Relaxed surfaces of Ta2SiTe4 (P-1)

Miller indices refer to the conventional cell with roughly a = 6.3 Å, b = 7.5 Å, c = 7.9 Å, alpha = 74.7°, beta = 90.0°, gamma = 82.4°. A slab's termination, or an adsorbate's site, needn't be the most stable one. Unless it was free, the lattice is the bulk crystal's, which may come from another functional.

A (010) slab (4 Si, 8 Ta and 16 Te atoms), relaxed in r2SCAN+rVV10:
28
Lattice="6.3401 0 0 -0.001 7.8702 0 0 0 25.9012" pbc="T T F"
Te 2.389 1.095 7.448
Te 5.894 2.837 7.449
Te 2.723 5.03 7.45
Te 5.558 6.769 7.449
Ta 0.314 0.696 9.337
Si 4.141 1.965 9.331
Ta 1.629 3.234 9.338
Ta 4.799 4.631 9.34
Si 0.97 5.9 9.333
Ta 3.482 7.169 9.337
Te 2.398 1.099 11.223
Te 5.886 2.825 11.224
Te 2.714 5.038 11.226
Te 5.563 6.77 11.226
Te 0.522 0.86 14.678
Te 3.695 3.06 14.675
Te 0.204 4.792 14.675
Te 3.372 7.005 14.677
Ta 2.605 1.263 16.564
Ta 5.777 2.661 16.564
Si 1.949 3.929 16.568
Ta 4.459 5.199 16.561
Ta 1.289 6.595 16.563
Si 5.117 7.865 16.571
Te 0.53 0.864 18.453
Te 3.7 3.06 18.452
Te 0.196 4.8 18.451
Te 3.364 6.993 18.452
